Relaxed point defects in La2Sn2O7 (Fd-3m)

Each is one defect in a periodic cell, named by the atoms that it adds and removes. Nearby atoms may have rearranged, and its site needn't be the most stable one. Unless it was free, the lattice is the bulk crystal's, which may come from another functional.

One O vacancy (La16O55Sn16, charge +2), loosely relaxed in r2SCAN:
87
Lattice="0 10.7284 0 -10.7284 0 0 0 0 10.7284" pbc="T T T"
Sn -0.013 0.005 0.006
Sn -5.363 5.353 0.002
O -6.686 3.884 0.89
O -1.338 9.38 0.871
O -4.087 1.341 1.338
O -0.876 1.339 1.338
O -9.352 3.494 1.33
O -9.392 6.702 1.339
O -6.244 6.702 1.34
O -1.817 6.703 1.339
O -4.026 8.886 1.323
O -9.351 9.908 1.346
O -4.025 4.52 1.354
O -1.338 4.027 1.812
O -6.686 9.517 1.789
La -2.69 0.003 2.678
Sn -0.013 2.674 2.672
La -8.058 5.362 2.702
Sn -2.669 5.38 2.683
La -0.043 8.007 2.692
Sn -5.364 8.052 2.677
La -5.201 2.776 2.777
Sn -8.103 10.581 2.823
O -9.348 1.334 3.486
O -4.033 6.701 3.538
O -6.683 0.886 3.883
O -1.337 1.814 4.027
O -9.878 4.005 4.005
O -6.691 4.031 4.03
O -3.516 4.027 4.027
O -1.338 6.231 4.021
O -6.73 7.228 3.999
O -4.51 9.399 4.008
O -1.354 9.393 4.019
O -8.985 9.327 4.083
O -4.025 1.355 4.518
O -9.373 6.674 4.506
Sn -5.362 0.003 5.354
La -8.055 2.703 5.362
Sn -2.669 2.684 5.38
La -5.37 5.375 5.377
Sn -0.004 5.361 5.359
Sn -8.059 8.013 5.395
La -2.685 8.045 5.366
La -0.041 10.723 5.4
O -1.336 4.02 6.232
O -6.73 9.41 6.182
O -9.392 1.346 6.703
O -6.244 1.341 6.701
O -1.817 1.34 6.703
O -4.032 3.541 6.7
O -9.373 4.509 6.672
O -7.148 6.705 6.704
O -4.024 6.703 6.703
O -0.862 6.703 6.704
O -9.373 8.9 6.734
O -4.032 9.866 6.705
O -6.731 3.999 7.231
O -1.335 9.39 7.179
La -0.049 2.693 8.008
Sn -8.059 5.396 8.012
La -2.686 5.36 8.045
La -5.368 8.033 8.031
Sn -0.004 8.048 8.046
La -8.058 10.709 8.041
Sn -2.67 10.725 8.026
Sn -5.362 2.677 8.05
O -4.026 1.324 8.881
O -9.374 6.734 8.894
O -8.986 4.082 9.323
O -1.337 0.866 9.38
O -4.512 4.009 9.397
O -1.354 4.017 9.395
O -6.73 6.182 9.41
O -1.337 7.179 9.387
O -9.877 9.402 9.401
O -6.693 9.378 9.379
O -3.515 9.382 9.382
O -6.687 1.793 9.514
O -9.349 1.344 9.911
O -4.033 6.706 9.865
Sn -8.104 2.824 10.581
La -5.2 10.635 10.628
La -2.692 2.677 10.724
La -0.043 5.401 10.716
La -8.061 8.041 10.705
Sn -2.669 8.027 10.724

One O vacancy (La16O55Sn16, charge -2), loosely relaxed in r2SCAN:
87
Lattice="0 10.7284 0 -10.7284 0 0 0 0 10.7284" pbc="T T T"
La -2.681 2.67 0.009
La -10.694 5.323 0.017
Sn -5.361 5.352 0.025
La -8.048 8.06 0.014
Sn -8.04 2.551 0.127
O -1.417 9.417 0.829
O -6.604 4.057 1.014
O -9.511 9.656 1.241
O -4.094 1.34 1.337
O -0.798 1.34 1.342
O -3.964 4.532 1.333
O -9.38 6.704 1.339
O -6.223 6.698 1.341
O -1.79 6.703 1.338
O -3.965 8.875 1.345
O -9.504 3.746 1.435
O -6.605 9.341 1.638
O -1.414 3.99 1.858
Sn -8.057 0.122 2.557
Sn -5.366 8.056 2.648
La -2.683 0.01 2.669
Sn -0.023 2.728 2.728
La -8.047 5.347 2.662
Sn -2.674 5.391 2.694
La -10.699 8.083 2.664
La -5.278 2.766 2.766
O -4.027 6.722 3.539
O -9.51 1.438 3.752
O -1.415 1.856 3.992
O -3.567 4.049 4.048
O -1.358 6.232 4.046
O -6.695 7.21 4.022
O -8.909 9.415 3.992
O -4.51 9.411 3.994
O -1.36 9.402 4.011
O -6.602 1.031 4.06
O -9.884 4.072 4.069
O -6.703 4.058 4.053
O -3.963 1.333 4.528
O -9.401 6.729 4.503
La -10.697 0.018 5.328
Sn -5.364 0.028 5.35
La -8.046 2.661 5.346
Sn -8.058 8.075 5.333
La -2.683 8.057 5.348
Sn -2.674 2.695 5.39
Sn -10.724 5.382 5.383
La -5.402 5.387 5.382
O -1.358 4.047 6.235
O -6.694 9.385 6.197
O -9.379 1.341 6.707
O -6.221 1.337 6.704
O -1.791 1.34 6.705
O -4.027 3.544 6.717
O -9.402 4.504 6.733
O -7.207 6.704 6.702
O -4.013 6.704 6.701
O -0.875 6.705 6.703
O -9.401 8.901 6.68
O -4.026 9.863 6.684
O -6.692 4.026 7.202
O -1.359 9.362 7.178
Sn -10.725 8.026 8.026
La -5.403 8.023 8.02
Sn -2.675 10.714 8.017
La -8.049 0.018 8.058
La -10.694 2.662 8.085
Sn -5.363 2.654 8.052
Sn -8.054 5.331 8.075
La -2.682 5.35 8.056
O -3.967 1.344 8.868
O -9.403 6.674 8.899
O -6.606 1.664 9.345
O -9.887 9.341 9.337
O -6.704 9.353 9.347
O -1.418 0.827 9.42
O -8.891 3.986 9.422
O -4.503 3.999 9.406
O -1.357 4.009 9.401
O -6.691 6.199 9.381
O -1.358 7.174 9.362
O -3.568 9.36 9.36
O -9.506 1.244 9.664
O -4.026 6.688 9.861
La -5.279 10.641 10.642
Sn -2.675 8.017 10.714
Sn -0.026 10.682 10.683

One O vacancy (La16O55Sn16, charge -1, atomic moments summing to 0.9 μB), loosely relaxed in r2SCAN:
87
Lattice="0 10.7284 0 -10.7284 0 0 0 0 10.7284" pbc="T T T"
La -2.688 2.673 0.002
La -10.695 5.33 0.013
Sn -5.373 5.346 0.015
La -8.049 8.059 0.009
Sn -8.052 2.541 0.137
O -1.391 9.399 0.84
O -6.65 4.006 0.958
O -4.074 1.342 1.341
O -0.84 1.339 1.34
O -3.993 4.524 1.347
O -9.378 6.704 1.337
O -6.237 6.705 1.338
O -1.793 6.703 1.339
O -3.994 8.886 1.331
O -9.465 9.748 1.285
O -9.463 3.653 1.392
O -6.649 9.406 1.713
O -1.391 4.004 1.845
Sn -8.059 0.136 2.543
La -2.687 0.007 2.675
Sn -0.023 2.707 2.709
La -8.052 5.349 2.667
Sn -2.676 5.391 2.69
La -10.697 8.074 2.666
Sn -5.376 8.064 2.66
La -5.276 2.755 2.753
O -4.031 6.72 3.535
O -9.466 1.393 3.655
O -6.65 0.959 4.003
O -1.39 1.844 4.009
O -6.703 4.046 4.043
O -3.558 4.041 4.04
O -1.35 6.233 4.039
O -6.702 7.197 4.018
O -8.865 9.44 3.967
O -4.506 9.405 4.001
O -1.346 9.398 4.012
O -9.879 4.052 4.052
O -3.993 1.347 4.517
O -9.399 6.73 4.494
La -10.697 0.016 5.335
Sn -5.373 0.018 5.345
La -8.049 2.667 5.348
Sn -8.053 8.078 5.329
Sn -2.677 2.69 5.392
Sn -10.723 5.378 5.378
La -5.401 5.387 5.388
La -2.684 8.055 5.354
O -1.349 4.039 6.235
O -6.701 9.388 6.211
O -9.378 1.341 6.707
O -6.237 1.34 6.701
O -1.792 1.339 6.703
O -4.03 3.54 6.717
O -9.399 4.496 6.731
O -7.212 6.703 6.702
O -4.014 6.702 6.7
O -0.87 6.703 6.703
O -9.399 8.911 6.678
O -4.03 9.865 6.686
O -6.701 4.02 7.196
O -1.349 9.369 7.178
Sn -10.723 8.029 8.029
La -5.399 8.018 8.015
Sn -2.677 10.718 8.014
La -8.047 0.012 8.058
La -10.699 2.667 8.078
Sn -5.373 2.662 8.059
Sn -8.051 5.329 8.078
La -2.682 5.351 8.052
O -3.993 1.332 8.877
O -9.399 6.676 8.908
O -1.391 0.835 9.402
O -6.649 1.725 9.404
O -8.861 3.966 9.441
O -4.503 4.004 9.403
O -1.347 4.011 9.4
O -6.7 6.212 9.386
O -1.349 7.173 9.369
O -9.879 9.356 9.354
O -6.697 9.364 9.363
O -3.558 9.367 9.367
O -9.463 1.287 9.75
O -4.029 6.69 9.863
Sn -2.676 8.015 10.716
La -5.27 10.664 10.654
Sn -0.023 10.699 10.7

One O vacancy (La16O55Sn16, charge +1, atomic moments summing to 0.4 μB), relaxed in r2SCAN:
87
Lattice="0 10.7284 0 -10.7284 0 0 0 0 10.7284" pbc="T T T"
Sn -8.045 2.682 0
Sn -5.365 5.361 0
O -6.705 4.022 0.907
O -1.341 9.386 0.865
O -7.179 1.347 1.347
O -0.863 1.341 1.341
O -9.379 3.548 1.347
O -4.031 4.495 1.347
O -6.232 6.696 1.347
O -1.82 6.702 1.34
O -4.025 8.908 1.34
O -9.386 9.863 1.34
O -4.056 1.372 1.371
O -9.355 6.671 1.371
O -1.34 4.022 1.831
O -6.704 9.387 1.831
Sn -8.045 0.001 2.681
Sn -10.725 2.681 2.682
La -5.351 2.668 2.667
La -8.059 5.376 2.668
Sn -2.685 5.362 2.681
Sn -5.365 8.042 2.681
La -0.002 8.047 2.681
La -2.679 10.725 2.682
O -9.38 1.347 3.546
O -4.031 6.695 3.546
O -6.705 0.906 4.021
O -1.34 1.83 4.022
O -9.821 4.022 4.021
O -3.588 4.023 4.022
O -1.342 6.215 4.022
O -6.704 7.139 4.021
O -8.897 9.387 4.022
O -4.512 9.386 4.021
O -1.341 9.385 4.023
O -4.031 1.347 4.491
O -9.38 6.696 4.492
Sn -5.365 0.001 5.361
La -8.058 2.668 5.375
Sn -2.685 2.681 5.361
Sn -10.726 5.362 5.361
La -5.351 5.376 5.376
Sn -8.045 8.042 5.361
La -2.68 8.047 5.363
La -0.002 10.725 5.361
O -1.341 4.022 6.217
O -6.705 9.386 6.216
O -6.232 1.348 6.694
O -1.819 1.34 6.701
O -9.355 1.373 6.67
O -4.032 3.548 6.694
O -9.38 4.494 6.695
O -7.179 6.695 6.694
O -4.056 6.671 6.669
O -0.863 6.702 6.702
O -9.386 8.908 6.702
O -4.025 9.864 6.701
O -6.705 4.022 7.137
O -1.34 9.386 7.183
Sn -2.684 0 8.043
Sn -5.365 2.682 8.041
La -0.004 2.682 8.047
Sn -8.044 5.361 8.041
La -2.681 5.361 8.046
La -5.365 8.047 8.045
Sn 0.001 8.044 8.043
La -8.044 10.725 8.046
O -4.025 1.34 8.904
O -9.386 6.702 8.904
O -1.341 0.862 9.385
O -6.705 1.831 9.385
O -8.897 4.022 9.385
O -4.512 4.022 9.384
O -1.341 4.022 9.388
O -6.705 6.215 9.385
O -1.341 7.181 9.385
O -9.864 9.386 9.385
O -6.705 9.386 9.387
O -3.545 9.386 9.386
O -9.386 1.341 9.861
O -4.024 6.702 9.861
Sn 0.001 -0.001 10.727
La -2.681 2.681 10.723
La -0.002 5.362 10.724
La -8.045 8.047 10.724
Sn -2.683 8.044 10.727
La -5.364 10.726 10.723

One O vacancy (La16O55Sn16, charge +2), loosely relaxed in HSE06:
87
Lattice="0 10.7284 0 -10.7284 0 0 0 0 10.7284" pbc="T T T"
Sn -0.009 0.008 0.007
Sn -5.363 5.354 -0.001
O -6.691 3.885 0.875
O -1.34 9.383 0.863
O -4.074 1.34 1.337
O -0.876 1.34 1.339
O -9.349 3.493 1.329
O -9.394 6.704 1.338
O -6.235 6.701 1.341
O -1.821 6.703 1.338
O -4.03 8.891 1.323
O -9.35 9.915 1.348
O -4.029 4.517 1.355
O -1.338 4.026 1.815
O -6.691 9.519 1.804
Sn -0.008 2.672 2.671
La -8.059 5.363 2.691
Sn -2.67 5.378 2.681
La -0.045 8.007 2.689
Sn -5.363 8.052 2.679
La -2.68 10.726 2.686
La -5.201 2.775 2.774
Sn -8.114 10.568 2.838
O -9.348 1.331 3.492
O -4.032 6.699 3.537
O -6.691 0.876 3.885
O -1.338 1.818 4.026
O -9.874 4.005 4.004
O -6.691 4.03 4.031
O -3.521 4.02 4.019
O -1.335 6.225 4.017
O -6.727 7.224 4
O -4.512 9.399 4.008
O -1.354 9.387 4.022
O -8.991 9.319 4.088
O -4.03 1.357 4.516
O -9.368 6.67 4.51
Sn -5.363 0 5.354
La -8.059 2.692 5.366
Sn -2.67 2.682 5.377
La -5.363 5.378 5.38
Sn -0.001 5.36 5.359
Sn -8.056 8.013 5.394
La -2.69 8.043 5.364
La -0.046 10.721 5.4
O -1.335 4.017 6.226
O -6.729 9.409 6.182
O -9.394 1.34 6.703
O -6.234 1.341 6.701
O -1.822 1.34 6.704
O -4.03 3.536 6.7
O -9.37 4.511 6.67
O -7.149 6.703 6.703
O -4.025 6.706 6.703
O -0.859 6.702 6.704
O -9.369 8.897 6.737
O -4.031 9.871 6.707
O -6.727 4.001 7.224
O -1.334 9.392 7.182
La -0.043 2.688 8.004
Sn -8.056 5.394 8.012
La -2.694 5.366 8.04
La -5.365 8.029 8.03
Sn -0.002 8.048 8.047
La -8.058 10.718 8.043
Sn -2.671 10.726 8.029
Sn -5.363 2.68 8.051
O -4.029 1.325 8.889
O -9.371 6.736 8.897
O -8.992 4.087 9.316
O -1.339 0.866 9.381
O -4.511 4.009 9.398
O -1.355 4.021 9.383
O -6.728 6.181 9.408
O -1.335 7.181 9.39
O -9.875 9.404 9.402
O -6.692 9.378 9.375
O -3.521 9.389 9.389
O -6.692 1.807 9.517
O -9.349 1.348 9.916
O -4.031 6.706 9.87
Sn -8.114 2.839 10.566
La -5.204 10.633 10.629
La -2.681 2.686 10.723
La -0.044 5.398 10.719
La -8.057 8.044 10.713
Sn -2.671 8.029 10.725

One O vacancy (La16O55Sn16, charge +1, atomic moments summing to 0.6 μB), loosely relaxed in HSE06:
87
Lattice="0 10.7284 0 -10.7284 0 0 0 0 10.7284" pbc="T T T"
Sn -5.367 5.353 0.004
O -6.684 3.936 0.895
O -1.355 9.387 0.854
O -4.07 1.34 1.339
O -0.867 1.339 1.339
O -9.397 3.545 1.345
O -9.389 6.704 1.337
O -6.239 6.703 1.339
O -1.81 6.704 1.339
O -4.022 8.889 1.326
O -9.396 9.861 1.331
O -4.021 4.52 1.352
O -1.355 4.022 1.825
O -6.684 9.47 1.781
La -2.681 0.001 2.682
Sn -0.018 2.684 2.683
La -8.055 5.362 2.689
Sn -2.674 5.383 2.683
La -0.014 8.034 2.683
Sn -5.367 8.054 2.673
Sn -8.09 10.689 2.717
La -5.228 2.766 2.767
O -9.395 1.346 3.544
O -4.029 6.709 3.539
O -6.683 0.894 3.934
O -1.354 1.828 4.022
O -9.879 4.022 4.023
O -6.7 4.031 4.03
O -3.531 4.028 4.028
O -1.341 6.228 4.024
O -6.713 7.209 4.01
O -8.916 9.378 4.031
O -4.513 9.399 4.007
O -1.349 9.388 4.019
O -4.021 1.352 4.518
O -9.383 6.701 4.505
Sn -5.366 0.006 5.354
La -8.052 2.689 5.361
Sn -2.675 2.683 5.384
La -5.382 5.374 5.376
Sn 0 5.367 5.366
Sn -8.05 8.04 5.367
La -2.68 8.044 5.367
La -0.016 10.727 5.372
O -1.34 4.024 6.226
O -6.714 9.398 6.197
O -9.39 1.342 6.702
O -6.239 1.34 6.702
O -1.81 1.339 6.702
O -4.029 3.539 6.708
O -9.383 4.505 6.7
O -7.175 6.703 6.702
O -4.026 6.702 6.701
O -0.858 6.703 6.704
O -9.384 8.903 6.706
O -4.029 9.868 6.697
O -6.713 4.01 7.21
O -1.339 9.385 7.181
La -0.019 2.683 8.036
Sn -8.05 5.368 8.04
La -2.681 5.363 8.042
La -5.379 8.031 8.029
Sn 0 8.041 8.04
La -8.053 10.72 8.043
Sn -2.676 10.725 8.023
Sn -5.366 2.673 8.052
O -4.022 1.327 8.887
O -9.384 6.707 8.901
O -1.355 0.852 9.386
O -8.917 4.032 9.377
O -4.514 4.008 9.398
O -1.35 4.019 9.391
O -6.713 6.199 9.397
O -1.339 7.181 9.384
O -9.879 9.386 9.384
O -6.699 9.377 9.377
O -3.531 9.381 9.381
O -6.685 1.784 9.469
O -9.396 1.332 9.862
O -4.029 6.698 9.869
La -5.228 10.645 10.639
Sn -8.09 2.718 10.688
La -2.684 2.68 10.724
La -0.016 5.372 10.724
La -8.055 8.044 10.716
Sn -2.674 8.024 10.723
Sn -0.019 10.724 10.723

One O vacancy (La16O55Sn16), relaxed in HSE06:
87
Lattice="0 10.7284 0 -10.7284 0 0 0 0 10.7284" pbc="T T T"
La -10.703 5.341 0.005
Sn -5.378 5.344 0.013
La -8.051 8.055 0.001
Sn -8.062 2.556 0.122
O -1.373 9.391 0.843
O -6.677 3.957 0.923
O -4.07 1.341 1.337
O -0.858 1.34 1.339
O -9.378 6.703 1.339
O -6.239 6.703 1.339
O -1.806 6.703 1.339
O -4.017 8.886 1.325
O -9.43 9.825 1.307
O -9.43 3.584 1.371
O -4.016 4.521 1.353
O -1.372 4.018 1.835
O -6.678 9.45 1.752
Sn -8.062 0.122 2.556
La -2.686 0.001 2.678
Sn -0.03 2.7 2.699
La -8.051 5.352 2.677
Sn -2.676 5.391 2.687
La -10.703 8.068 2.673
Sn -5.379 8.064 2.665
La -5.245 2.761 2.761
O -4.034 6.718 3.532
O -9.43 1.372 3.584
O -6.677 0.926 3.957
O -1.372 1.836 4.017
O -9.877 4.039 4.038
O -6.701 4.036 4.038
O -3.544 4.035 4.034
O -1.344 6.229 4.033
O -6.707 7.206 4.012
O -8.862 9.441 3.966
O -4.518 9.408 3.999
O -1.342 9.396 4.012
O -4.016 1.354 4.521
O -9.392 6.725 4.5
La -10.704 0.006 5.339
Sn -5.379 0.013 5.342
Sn -8.051 8.075 5.332
La -8.052 2.678 5.354
Sn -2.676 2.688 5.39
Sn -10.724 5.372 5.372
La -5.394 5.388 5.389
La -2.68 8.051 5.356
O -1.344 4.032 6.229
O -6.708 9.397 6.202
O -9.378 1.34 6.702
O -6.239 1.34 6.702
O -1.806 1.339 6.702
O -4.033 3.532 6.719
O -9.392 4.499 6.724
O -7.202 6.703 6.703
O -4.017 6.704 6.704
O -0.857 6.702 6.704
O -9.392 8.909 6.682
O -4.034 9.876 6.688
O -6.706 4.013 7.206
O -1.344 9.375 7.177
La -2.681 5.356 8.05
Sn -10.724 8.036 8.035
La -5.395 8.02 8.019
Sn -2.676 10.719 8.016
La -8.051 0.003 8.053
La -10.703 2.673 8.065
Sn -5.379 2.666 8.064
Sn -8.052 5.333 8.075
O -4.016 1.326 8.884
O -9.393 6.682 8.908
O -1.372 0.846 9.389
O -6.677 1.754 9.448
O -8.862 3.965 9.44
O -4.517 4 9.407
O -1.34 4.012 9.393
O -6.707 6.201 9.395
O -1.345 7.177 9.375
O -9.878 9.37 9.367
O -6.702 9.371 9.369
O -3.544 9.374 9.373
O -9.43 1.308 9.823
O -4.033 6.688 9.874
La -5.246 10.647 10.644
La -2.685 2.68 10.727
Sn -2.677 8.017 10.719
Sn -0.031 10.708 10.707

One O vacancy (La16O55Sn16, charge -1, atomic moments summing to 0.9 μB), relaxed in HSE06:
87
Lattice="0 10.7284 0 -10.7284 0 0 0 0 10.7284" pbc="T T T"
La -2.684 2.676 0.002
La -10.698 5.333 0.014
Sn -5.371 5.348 0.019
La -8.049 8.06 0.014
Sn -8.058 2.559 0.119
O -1.395 9.403 0.831
O -6.646 4.019 0.964
O -4.078 1.342 1.338
O -0.826 1.339 1.339
O -3.992 4.525 1.346
O -9.376 6.702 1.341
O -6.226 6.704 1.339
O -1.801 6.703 1.338
O -3.993 8.884 1.331
O -9.472 9.739 1.278
O -9.47 3.665 1.399
O -6.646 9.393 1.71
O -1.393 4.005 1.846
Sn -8.064 0.118 2.562
La -2.686 0.005 2.674
Sn -0.026 2.714 2.714
La -8.047 5.347 2.666
Sn -2.676 5.39 2.69
La -10.7 8.073 2.664
Sn -5.373 8.061 2.658
La -5.254 2.764 2.763
O -4.032 6.719 3.533
O -9.472 1.401 3.669
O -6.647 0.968 4.016
O -1.394 1.848 4.005
O -6.698 4.043 4.043
O -3.558 4.04 4.04
O -1.352 6.227 4.039
O -6.701 7.207 4.019
O -8.873 9.433 3.975
O -4.514 9.409 3.999
O -1.347 9.397 4.009
O -9.88 4.055 4.053
O -3.992 1.347 4.523
O -9.396 6.729 4.505
La -10.701 0.014 5.333
Sn -5.373 0.02 5.346
La -8.047 2.666 5.346
Sn -8.052 8.075 5.333
Sn -2.676 2.69 5.389
Sn -10.723 5.375 5.376
La -5.4 5.39 5.39
La -2.682 8.053 5.353
O -1.352 4.039 6.227
O -6.701 9.389 6.202
O -9.376 1.341 6.702
O -6.225 1.34 6.702
O -1.801 1.339 6.702
O -4.031 3.533 6.718
O -9.397 4.504 6.73
O -7.207 6.703 6.703
O -4.015 6.703 6.704
O -0.861 6.702 6.704
O -9.397 8.903 6.678
O -4.031 9.875 6.687
O -6.7 4.021 7.205
O -1.352 9.368 7.179
Sn -10.723 8.032 8.032
La -5.4 8.017 8.016
Sn -2.675 10.717 8.017
La -8.048 0.015 8.059
La -10.699 2.665 8.074
Sn -5.372 2.66 8.059
Sn -8.052 5.333 8.075
La -2.681 5.353 8.053
O -3.992 1.332 8.88
O -9.397 6.676 8.903
O -1.393 0.833 9.402
O -6.646 1.715 9.389
O -8.87 3.974 9.433
O -4.512 4.001 9.406
O -1.345 4.009 9.396
O -6.7 6.202 9.387
O -1.353 7.179 9.368
O -9.881 9.355 9.352
O -6.7 9.365 9.363
O -3.558 9.368 9.367
O -9.471 1.281 9.741
O -4.03 6.688 9.873
La -5.254 10.646 10.643
Sn -2.676 8.018 10.716
Sn -0.026 10.694 10.693

One O vacancy (La16O55Sn16, charge -2), loosely relaxed in HSE06:
87
Lattice="0 10.7284 0 -10.7284 0 0 0 0 10.7284" pbc="T T T"
La -2.682 2.669 0.01
La -10.692 5.329 0.02
Sn -5.363 5.349 0.027
La -8.047 8.059 0.02
Sn -8.052 2.55 0.127
O -1.422 9.417 0.819
O -6.601 4.059 1.026
O -9.52 9.648 1.232
O -4.089 1.342 1.341
O -0.788 1.339 1.341
O -3.963 4.536 1.335
O -9.377 6.703 1.343
O -6.209 6.699 1.342
O -1.796 6.702 1.337
O -3.961 8.872 1.344
O -9.512 3.752 1.443
O -6.597 9.344 1.631
O -1.418 3.99 1.86
Sn -8.067 0.123 2.556
Sn -5.366 8.059 2.647
La -2.682 0.01 2.667
Sn -0.026 2.73 2.73
La -8.047 5.347 2.658
Sn -2.674 5.393 2.693
La -10.699 8.076 2.66
La -5.261 2.773 2.773
O -4.028 6.723 3.535
O -9.518 1.446 3.759
O -1.42 1.861 3.99
O -3.566 4.048 4.047
O -1.361 6.227 4.048
O -6.695 7.221 4.022
O -8.913 9.416 3.991
O -4.515 9.415 3.991
O -1.358 9.4 4.008
O -6.596 1.046 4.061
O -9.889 4.074 4.07
O -6.699 4.062 4.056
O -3.96 1.334 4.534
O -9.398 6.727 4.513
La -10.696 0.022 5.333
Sn -5.365 0.031 5.346
La -8.045 2.658 5.345
Sn -8.059 8.076 5.332
Sn -2.672 2.694 5.391
Sn -10.722 5.381 5.381
La -5.401 5.393 5.39
La -2.684 8.056 5.35
O -1.361 4.049 6.227
O -6.695 9.387 6.187
O -9.376 1.341 6.707
O -6.208 1.338 6.705
O -1.796 1.34 6.704
O -4.027 3.535 6.719
O -9.401 4.512 6.733
O -7.208 6.704 6.702
O -4.01 6.704 6.706
O -0.871 6.703 6.703
O -9.399 8.894 6.68
O -4.028 9.872 6.684
O -6.691 4.027 7.215
O -1.362 9.359 7.179
Sn -10.723 8.026 8.026
La -5.403 8.017 8.013
Sn -2.673 10.713 8.015
La -8.046 0.022 8.058
La -10.694 2.659 8.079
Sn -5.365 2.652 8.057
Sn -8.056 5.33 8.077
La -2.682 5.351 8.055
O -3.964 1.343 8.869
O -9.402 6.673 8.893
O -6.603 1.654 9.345
O -9.891 9.339 9.334
O -6.701 9.35 9.344
O -1.42 0.82 9.417
O -8.895 3.984 9.423
O -4.508 3.997 9.41
O -1.356 4.009 9.397
O -6.691 6.191 9.382
O -1.362 7.179 9.358
O -3.568 9.359 9.359
O -9.515 1.236 9.655
O -4.027 6.686 9.87
La -5.262 10.635 10.636
Sn -2.673 8.015 10.713
Sn -0.029 10.678 10.677
